Relaxed point defects in MoBe3N4 (Pmn21)

Each is one defect in a periodic cell, named by the atoms that it adds and removes. Nearby atoms may have rearranged, and its site needn't be the most stable one. Unless it was free, the lattice is the bulk crystal's, which may come from another functional.

Mo in place of one N atom (Be48Mo17N63, charge +6, atomic moments summing to 0.9 μB), loosely relaxed in r2SCAN:
128
Lattice="-5.9087 0 9.3693 5.9087 0 9.3693 -5.9087 10.2035 0" pbc="T T T"
Be 0 0.88 1.279
N -1.413 1.852 1.706
N -3.081 4.236 1.704
N -4.491 6.86 1.75
N -5.909 9.382 1.658
Mo -2.971 5.996 2.307
Be -4.46 8.497 2.302
Be -2.073 3.271 2.395
Mo -0.001 2.382 3.155
N -1.567 3.401 4.011
N -4.398 3.375 4.112
N -5.909 6.018 4.11
N -2.962 5.958 4.148
N -7.417 8.493 4.065
N -4.401 8.494 4.065
N -2.978 0.833 4.155
N 0 1.014 4.315
Be -2.99 4.232 4.67
Be -4.425 6.848 4.666
Be -1.504 6.866 4.69
Mo -5.909 9.332 4.701
Be -2.958 9.27 4.683
Be -1.695 1.736 4.826
Be 1.693 1.734 4.826
Mo -0.002 4.381 4.762
N -2.923 4.18 6.396
N -1.421 6.822 6.422
N -7.353 6.869 6.407
N -4.465 6.869 6.407
N -8.863 9.28 6.435
N -2.954 9.281 6.434
N -4.481 1.71 6.457
N -1.453 1.743 6.474
N 1.452 1.743 6.473
N -5.909 9.324 6.511
N -5.909 4.232 6.586
N -0.001 4.273 6.588
Be -4.261 3.309 6.913
Mo -2.963 0.813 7.043
Mo 2.962 0.813 7.043
Mo -2.946 5.958 6.989
Be -5.909 6.321 6.984
Be -7.427 8.489 7.037
Be -4.391 8.489 7.036
Be -1.507 8.455 6.995
Be 0 0.996 7.058
Be -1.49 3.374 7.059
Be 1.49 3.374 7.058
Be 0 6.049 7.067
Mo -5.909 4.292 8.508
N -10.244 8.422 8.75
N -1.574 8.421 8.75
N 0 0.931 8.782
N -7.477 3.403 8.794
N -4.341 3.403 8.794
N -1.528 3.365 8.792
N 1.528 3.365 8.791
N -8.865 5.948 8.827
N -2.954 5.948 8.828
N 0 6.03 8.802
N -5.909 6.086 8.796
N -7.435 8.484 8.775
N -4.382 8.484 8.774
N -2.969 0.831 8.892
N 2.968 0.831 8.892
N -5.909 0.957 8.9
Mo 0 9.257 9.166
Be -4.382 1.79 9.28
Be 4.381 1.789 9.28
Be -2.922 4.223 9.341
Be 2.921 4.222 9.341
Mo 0 4.259 9.332
Be -1.477 6.809 9.347
Be 1.476 6.809 9.347
Mo -5.909 9.365 9.34
Be -1.453 1.724 9.359
Be 1.453 1.724 9.36
Be -7.389 6.849 9.361
Be -4.429 6.849 9.361
Be -8.851 9.257 9.352
Be -2.967 9.257 9.352
N -1.433 1.703 11.148
N 1.433 1.703 11.148
N -4.495 1.851 11.076
N -2.829 4.236 11.074
N -7.332 6.859 11.103
N -4.485 6.861 11.103
N -1.419 6.86 11.118
N -8.86 9.269 11.121
N -2.957 9.27 11.122
N -0.001 4.266 11.205
N -5.909 9.368 11.2
Mo -2.94 0.8 11.666
Mo 2.94 0.801 11.667
Be 0 0.872 11.734
Be -1.399 3.384 11.692
Be 1.398 3.383 11.692
Mo -2.938 5.996 11.676
Be 0 6.028 11.685
Be -7.385 8.512 11.712
Be -4.432 8.513 11.712
Be -1.449 8.497 11.672
Be -3.836 3.271 11.764
Be -5.909 6.481 11.808
N -4.346 3.404 13.378
N -5.909 6.055 13.407
N -2.932 0.833 13.523
N 0 0.909 13.488
N -1.512 3.375 13.481
N -2.948 5.959 13.517
N -7.432 8.484 13.475
N -4.385 8.485 13.475
Be -1.437 1.706 14.05
Be -2.921 4.233 14.038
Mo -0.001 4.274 14.01
Be -1.485 6.847 14.035
Be 1.436 1.706 14.051
Be -4.406 6.866 14.059
Be -2.952 9.27 14.053
Mo -5.909 9.36 14.072
N -1.428 1.709 15.826
N -2.986 4.18 15.764
N -4.488 6.822 15.792
N -5.909 9.376 15.95
Be -1.648 3.308 16.281
Be 0 0.935 16.407
Mo -2.964 5.957 16.358
Be -4.402 8.455 16.364

Mo in place of one N atom (Be48Mo17N63, charge +8, atomic moments summing to 0.9 μB), loosely relaxed in r2SCAN:
128
Lattice="-5.9087 0 9.3693 5.9087 0 9.3693 -5.9087 10.2035 0" pbc="T T T"
Be 0 0.869 1.216
N -1.38 1.868 1.718
N -3.076 4.229 1.706
N -5.909 9.395 1.657
N -4.489 6.859 1.755
Mo -2.97 5.992 2.305
Be -4.465 8.492 2.287
Be -2.029 3.304 2.361
Mo -0.001 2.222 3.163
N -1.492 3.379 3.98
N -2.966 0.85 4.128
N -4.378 3.375 4.111
N -5.909 6.01 4.121
N -7.426 8.472 4.07
N -4.393 8.473 4.07
N -2.949 5.951 4.153
N 0.001 0.974 4.349
Be -3.024 4.269 4.683
Be -4.412 6.82 4.675
Be -1.534 6.894 4.708
Mo -5.909 9.265 4.698
Be -2.954 9.271 4.688
Mo -0.001 4.408 4.756
Be -1.776 1.788 4.862
Be 1.773 1.785 4.861
N -2.912 4.176 6.387
N -1.427 6.834 6.429
N -7.357 6.861 6.412
N -4.462 6.861 6.411
N -8.861 9.289 6.438
N -2.957 9.289 6.436
N -4.469 1.703 6.453
N -1.455 1.752 6.473
N 1.454 1.751 6.472
N -0.001 4.33 6.538
N -5.909 9.281 6.497
N -5.909 4.223 6.569
Be -4.257 3.309 6.906
Mo -2.947 5.956 7
Be -5.909 6.321 6.987
Be -7.433 8.479 7.045
Be -4.385 8.478 7.045
Be -1.51 8.462 6.998
Mo -2.964 0.811 7.063
Mo 2.964 0.811 7.063
Be -0.001 1.027 7.061
Be -1.52 3.374 7.067
Be 1.52 3.373 7.065
Be 0 6.106 7.085
Mo -5.909 4.292 8.489
N 0 0.927 8.771
N -7.481 3.407 8.787
N -4.337 3.407 8.787
N -1.517 3.372 8.784
N 1.516 3.373 8.783
N -8.863 5.946 8.835
N -2.955 5.946 8.835
N 0 6.031 8.807
N -5.909 6.082 8.796
N -10.244 8.417 8.754
N -1.574 8.416 8.754
N -7.435 8.479 8.777
N -4.382 8.48 8.777
N -2.977 0.831 8.916
N 2.977 0.831 8.916
N -5.909 0.962 8.886
Be -4.393 1.798 9.247
Be 4.392 1.799 9.246
Mo 0 9.252 9.156
Be -1.444 1.726 9.347
Be 1.444 1.726 9.347
Be -2.921 4.221 9.338
Be 2.92 4.221 9.338
Mo -5.909 9.361 9.338
Mo 0 4.265 9.354
Be -7.386 6.845 9.364
Be -4.432 6.845 9.364
Be -1.478 6.805 9.352
Be 1.477 6.805 9.352
Be -8.848 9.247 9.353
Be -2.969 9.248 9.353
N -1.43 1.697 11.143
N 1.43 1.697 11.143
N -4.529 1.868 11.088
N -2.835 4.229 11.075
N -7.327 6.85 11.115
N -4.491 6.852 11.115
N -1.421 6.859 11.124
N -8.851 9.266 11.13
N -2.967 9.266 11.13
N -0.001 4.26 11.228
N -5.909 9.365 11.202
Mo -2.934 0.802 11.645
Mo 2.934 0.802 11.646
Be 0 0.859 11.732
Be -3.88 3.304 11.731
Be -1.408 3.386 11.695
Be 1.407 3.386 11.696
Mo -2.94 5.992 11.674
Be -0.001 6.026 11.688
Be -7.374 8.506 11.715
Be -4.444 8.506 11.716
Be -1.444 8.492 11.657
Be -5.909 6.47 11.809
N -4.418 3.379 13.349
N -5.909 6.074 13.446
N -2.944 0.85 13.496
N 0 0.913 13.485
N -1.531 3.375 13.481
N -2.961 5.951 13.523
N -7.434 8.495 13.477
N -4.384 8.495 13.478
Be -1.431 1.714 14.043
Be 1.43 1.714 14.043
Mo 0 4.262 13.998
Be -1.498 6.82 14.045
Be -2.886 4.269 14.052
Be -4.375 6.894 14.077
Be -2.955 9.271 14.058
Mo -5.909 9.366 14.08
N -1.44 1.703 15.822
N -2.997 4.176 15.756
N -4.483 6.835 15.799
N -5.91 9.381 15.958
Be -1.652 3.309 16.275
Be 0 0.935 16.399
Mo -2.963 5.956 16.37
Be -4.4 8.462 16.367

Mo in place of one N atom (Be48Mo17N63, charge -2, atomic moments summing to 0.9 μB), loosely relaxed in r2SCAN:
128
Lattice="-5.9087 0 9.3693 5.9087 0 9.3693 -5.9087 10.2035 0" pbc="T T T"
N -1.309 1.631 1.782
N -2.909 4.137 1.782
N -4.468 6.796 1.778
N -5.953 9.181 2.009
Be -1.387 3.401 2.34
Mo -2.929 5.918 2.316
Be -4.431 8.435 2.386
Be -0.174 0.524 2.553
N -4.368 3.362 4.147
N -1.508 3.353 4.094
N -7.475 8.41 4.146
N -4.345 8.432 4.145
N -0.013 0.854 4.187
N -2.932 5.923 4.184
N -5.893 6.003 4.158
N -2.955 0.818 4.278
Be 1.483 1.709 4.626
Be -2.969 9.341 4.633
Be -1.435 1.727 4.686
Be -2.929 4.163 4.691
Mo 0.005 4.271 4.68
Be -4.402 6.807 4.709
Be -1.476 6.843 4.679
Mo -5.913 9.271 4.69
N 1.43 1.742 6.444
N -1.317 1.764 6.426
N -2.92 4.174 6.447
N -8.843 9.161 6.428
N -2.941 9.286 6.449
N -4.486 1.734 6.52
N 0.009 4.29 6.536
N -7.313 6.81 6.469
N -4.461 6.837 6.466
N -1.404 6.87 6.459
N -5.894 9.344 6.556
N -5.899 4.265 6.667
Mo -2.85 0.772 6.755
Mo 2.94 0.84 6.997
Be 0.037 0.921 7.034
Be -4.331 3.39 7.03
Be -1.451 3.375 7.034
Be 1.479 3.378 7.036
Mo -2.924 5.957 7.012
Be 0.005 6.043 7.048
Be -5.89 6.115 7.1
Be -7.383 8.436 7.05
Be -4.399 8.478 7.051
Be -1.448 8.508 7.064
Be -4.284 1.655 8.408
N -2.828 0.762 8.629
N -5.869 0.982 8.702
N 0.016 0.93 8.799
N -4.242 3.256 8.8
N -1.502 3.374 8.781
N 1.517 3.369 8.796
N 0.013 6.044 8.803
N -5.896 6.166 8.827
N -10.282 8.496 8.786
N -7.447 8.477 8.795
N -4.343 8.499 8.804
N 2.942 0.824 8.875
Mo -5.919 4.265 8.934
N -8.866 5.941 8.861
N -2.938 5.951 8.856
N -1.476 8.542 8.859
Be -1.48 1.725 9.331
Be 4.318 1.747 9.288
Be -8.864 9.292 9.342
Mo -5.904 9.362 9.334
Be 1.465 1.732 9.403
Be -2.926 4.142 9.398
Be 2.953 4.158 9.385
Mo 0.009 4.271 9.362
Be -7.348 6.842 9.383
Be 1.478 6.844 9.385
Be -4.456 6.854 9.391
Be -1.431 6.872 9.387
Be -2.931 9.293 9.41
Mo 0.077 9.426 9.459
Mo -5.319 2.101 10.436
N -1.495 1.766 11.088
N -5.814 4.135 11.13
N -2.872 4.239 11.15
N -7.317 6.816 11.144
N -4.488 6.843 11.134
N -1.393 6.802 11.138
N -8.936 9.307 11.108
N 1.416 1.743 11.15
N 0.027 4.262 11.217
N -2.959 9.249 11.181
N -5.937 9.38 11.193
Mo -3.123 0.931 11.526
Be -5.878 5.927 11.636
Mo 2.958 0.828 11.716
Be -0.055 0.951 11.687
Be -1.465 3.372 11.724
Be 1.499 3.359 11.737
Mo -2.941 5.992 11.715
Be 0.022 6 11.744
Be -7.443 8.516 11.687
Be -4.452 8.476 11.711
Be -4.313 3.686 11.849
Be -1.5 8.413 11.767
N -3.028 0.868 13.456
N -0.02 0.944 13.462
N -4.35 3.405 13.514
N -1.52 3.384 13.501
N -5.916 6.018 13.466
N -7.464 8.483 13.452
N -4.402 8.459 13.467
N -2.958 5.943 13.584
Be -1.552 1.711 13.981
Mo -5.932 9.37 13.987
Be 1.457 1.725 14.057
Be -2.938 4.192 14.094
Mo 0.009 4.243 14.117
Be -4.45 6.827 14.064
Be -1.474 6.797 14.095
Be -2.968 9.219 14.051
N -1.448 1.717 15.775
N -2.965 4.18 15.831
N -4.506 6.839 15.82
N -5.907 9.385 15.848
Be -0.037 0.903 16.317
Be -1.565 3.333 16.413
Mo -2.965 5.952 16.374
Be -4.441 8.47 16.399
N -1.654 3.322 18.114

Mo in place of one Be atom (Be47Mo17N64, charge +4), loosely relaxed in r2SCAN:
128
Lattice="-5.9087 0 9.3693 5.9087 0 9.3693 -5.9087 10.2035 0" pbc="T T T"
N -1.454 1.716 1.776
N -2.958 4.175 1.764
N -4.485 6.836 1.758
N -5.914 9.347 1.806
Be -1.511 3.383 2.348
Mo -2.957 5.945 2.324
Be -0.069 0.892 2.367
Be -4.422 8.449 2.355
N 0.014 0.921 4.075
N -4.378 3.369 4.119
N -1.522 3.371 4.096
N -5.909 6.032 4.098
N -7.432 8.466 4.098
N -4.378 8.471 4.096
N -2.957 5.939 4.173
N -2.964 0.841 4.342
Be -1.382 1.767 4.638
Be 1.455 1.745 4.68
Be -2.944 4.185 4.67
Mo 0.004 4.266 4.67
Be -4.437 6.821 4.684
Be -1.472 6.816 4.683
Be -2.954 9.24 4.704
Mo -5.899 9.349 4.669
N 1.439 1.725 6.425
N -2.936 4.179 6.428
N -7.336 6.825 6.436
N -4.484 6.834 6.447
N -1.424 6.83 6.442
N -2.951 9.276 6.449
Mo -2.929 0.83 6.531
N -1.354 1.745 6.47
N -5.914 4.284 6.504
N 0.007 4.266 6.517
N -8.855 9.211 6.485
N -5.9 9.359 6.511
N -4.538 1.765 6.567
Be -4.42 3.459 6.872
Mo 2.952 0.838 7.001
Be 0.04 0.907 7.034
Be -1.474 3.395 7.029
Be 1.494 3.373 7.023
Mo -2.953 5.95 6.991
Be -5.921 6.038 6.994
Be 0.001 6.021 7.031
Be -7.371 8.444 7.032
Be -4.417 8.467 7.03
Be -1.496 8.458 6.998
N -2.871 0.802 8.717
N -6.026 0.904 8.736
N -4.321 3.51 8.719
N 0.023 0.92 8.788
N -7.444 3.395 8.785
N -1.523 3.362 8.79
N 1.539 3.357 8.793
N -0.002 6.018 8.799
N -5.934 6.066 8.788
N -1.555 8.442 8.792
N -10.302 8.459 8.784
N -7.441 8.47 8.779
N -4.376 8.479 8.796
N 2.944 0.836 8.865
N -8.871 5.938 8.859
N -2.953 5.948 8.858
Mo -4.383 1.709 9.162
Be -1.374 1.74 9.337
Mo -5.968 4.339 9.344
Mo -0.034 9.268 9.344
Mo -5.906 9.355 9.349
Be 1.481 1.721 9.36
Be 4.299 1.772 9.404
Be 2.922 4.204 9.378
Be -2.853 4.277 9.389
Mo 0.016 4.252 9.35
Be -4.415 6.849 9.384
Be -1.483 6.784 9.377
Be 1.472 6.781 9.377
Be -7.421 6.851 9.378
Be -8.841 9.176 9.371
Be -2.978 9.299 9.38
N -4.515 1.736 11.056
N -1.424 1.698 11.116
N -2.959 4.172 11.117
N -7.337 6.836 11.127
N -4.484 6.841 11.13
N -1.428 6.835 11.129
N -8.849 9.289 11.119
N 1.449 1.706 11.168
N -5.927 4.281 11.171
N 0.004 4.251 11.205
N -2.958 9.31 11.167
N -5.907 9.365 11.205
Mo -2.915 0.817 11.714
Be 0.012 0.893 11.724
Be -1.486 3.386 11.715
Be 1.493 3.389 11.716
Be -4.414 3.468 11.736
Mo -2.956 5.952 11.693
Be 0 6.034 11.71
Be -5.911 6.069 11.727
Be -7.366 8.451 11.717
Be -4.446 8.465 11.715
Be -1.49 8.453 11.727
Mo 2.943 0.836 11.764
N -4.382 3.364 13.441
N -2.932 0.82 13.532
N -0.002 0.926 13.486
N -1.538 3.371 13.46
N -2.959 5.939 13.536
N -5.914 6.022 13.47
N -7.438 8.467 13.467
N -4.382 8.459 13.472
Be 1.398 1.764 13.982
Mo -0.014 4.273 14.008
Be -2.953 9.171 14.03
Mo -5.914 9.345 14.025
Be -1.463 1.753 14.051
Be -2.96 4.169 14.052
Be -4.449 6.813 14.058
Be -1.469 6.82 14.055
N -1.442 1.745 15.803
N -2.96 4.178 15.807
N -4.494 6.823 15.81
N -5.917 9.363 15.883
Be -0.067 0.889 16.27
Be -1.499 3.395 16.366
Mo -2.96 5.942 16.365
Be -4.447 8.442 16.381

Mo in place of one Be atom (Be47Mo17N64, charge +3, atomic moments summing to 0.9 μB), loosely relaxed in r2SCAN:
128
Lattice="-5.9087 0 9.3693 5.9087 0 9.3693 -5.9087 10.2035 0" pbc="T T T"
N -1.449 1.728 1.762
N -2.96 4.176 1.762
N -4.486 6.833 1.756
N -5.916 9.335 1.82
Be -0.051 0.928 2.35
Be -1.513 3.376 2.345
Mo -2.959 5.945 2.324
Be -4.415 8.452 2.356
N 0.009 0.922 4.07
N -4.378 3.364 4.126
N -1.525 3.373 4.092
N -5.909 6.029 4.1
N -7.436 8.468 4.098
N -4.377 8.468 4.097
N -2.958 5.938 4.173
N -2.972 0.842 4.262
Be -1.427 1.745 4.65
Be 1.457 1.737 4.668
Be -2.945 4.181 4.672
Mo 0.001 4.261 4.661
Be -4.438 6.826 4.683
Be -1.473 6.822 4.68
Be -2.956 9.254 4.691
Mo -5.903 9.355 4.654
N -1.369 1.737 6.429
N 1.436 1.728 6.421
N -2.936 4.179 6.431
N -7.336 6.824 6.433
N -4.484 6.833 6.449
N -1.424 6.829 6.44
N -8.857 9.227 6.444
N -2.951 9.279 6.446
N -5.914 4.281 6.504
N 0.004 4.262 6.512
N -5.905 9.364 6.503
N -4.522 1.751 6.63
Mo -2.897 0.811 6.815
Be -4.423 3.465 6.882
Mo 2.948 0.841 6.998
Be 0.039 0.911 7.023
Be -1.47 3.384 7.022
Be 1.489 3.372 7.019
Be -5.921 6.038 6.993
Mo -2.951 5.951 6.993
Be 0.001 6.018 7.029
Be -7.366 8.442 7.022
Be -4.422 8.474 7.023
Be -1.492 8.46 7.003
N -4.313 3.567 8.741
N -2.778 0.734 8.772
N 0.035 0.917 8.781
N -7.442 3.391 8.78
N -1.521 3.357 8.79
N 1.535 3.361 8.788
N -0.001 6.017 8.797
N -5.935 6.073 8.785
N -1.557 8.435 8.79
N -10.292 8.46 8.785
N -7.43 8.461 8.774
N -4.376 8.478 8.79
N 2.937 0.836 8.861
N -8.868 5.935 8.855
N -2.946 5.953 8.859
Mo -4.41 1.737 9.047
Mo -5.976 4.351 9.347
Be -1.362 1.727 9.365
Be 1.48 1.72 9.366
Be 4.306 1.76 9.403
Be 2.923 4.197 9.376
Be -2.854 4.276 9.399
Mo 0.014 4.252 9.351
Be -1.483 6.789 9.377
Be 1.478 6.792 9.371
Be -7.422 6.856 9.378
Be -4.414 6.854 9.384
Be -8.827 9.196 9.378
Be -2.974 9.292 9.384
Mo -0.034 9.254 9.364
Mo -5.903 9.355 9.351
N -4.516 1.732 11.038
N -1.42 1.709 11.125
N -2.956 4.176 11.124
N -7.34 6.837 11.127
N -4.486 6.839 11.129
N -1.428 6.83 11.131
N -8.853 9.283 11.126
N 1.436 1.716 11.155
N -5.933 4.29 11.172
N 0.004 4.253 11.206
N -2.959 9.294 11.153
N -5.908 9.367 11.206
Mo -2.936 0.829 11.688
Mo 2.942 0.837 11.738
Be 0.009 0.908 11.726
Be -4.416 3.431 11.716
Be -1.486 3.38 11.713
Be 1.491 3.377 11.716
Mo -2.957 5.951 11.696
Be -0.001 6.032 11.712
Be -5.912 6.072 11.728
Be -7.378 8.462 11.716
Be -4.435 8.469 11.713
Be -1.504 8.456 11.729
N -4.385 3.365 13.435
N -2.948 0.831 13.517
N 0.003 0.929 13.496
N -1.539 3.372 13.461
N -2.961 5.94 13.539
N -5.915 6.023 13.471
N -7.44 8.469 13.468
N -4.383 8.463 13.471
Be -1.469 1.746 14.042
Be 1.44 1.739 13.991
Be -2.963 4.169 14.047
Mo -0.012 4.268 14.008
Be -2.954 9.227 14.035
Mo -5.911 9.347 14.022
Be -4.449 6.82 14.056
Be -1.471 6.827 14.052
N -1.441 1.743 15.8
N -2.962 4.177 15.805
N -4.494 6.825 15.81
N -5.916 9.357 15.884
Be -0.078 0.876 16.288
Be -1.5 3.39 16.368
Mo -2.961 5.941 16.362
Be -4.44 8.449 16.383
N -0.156 0.864 18.124
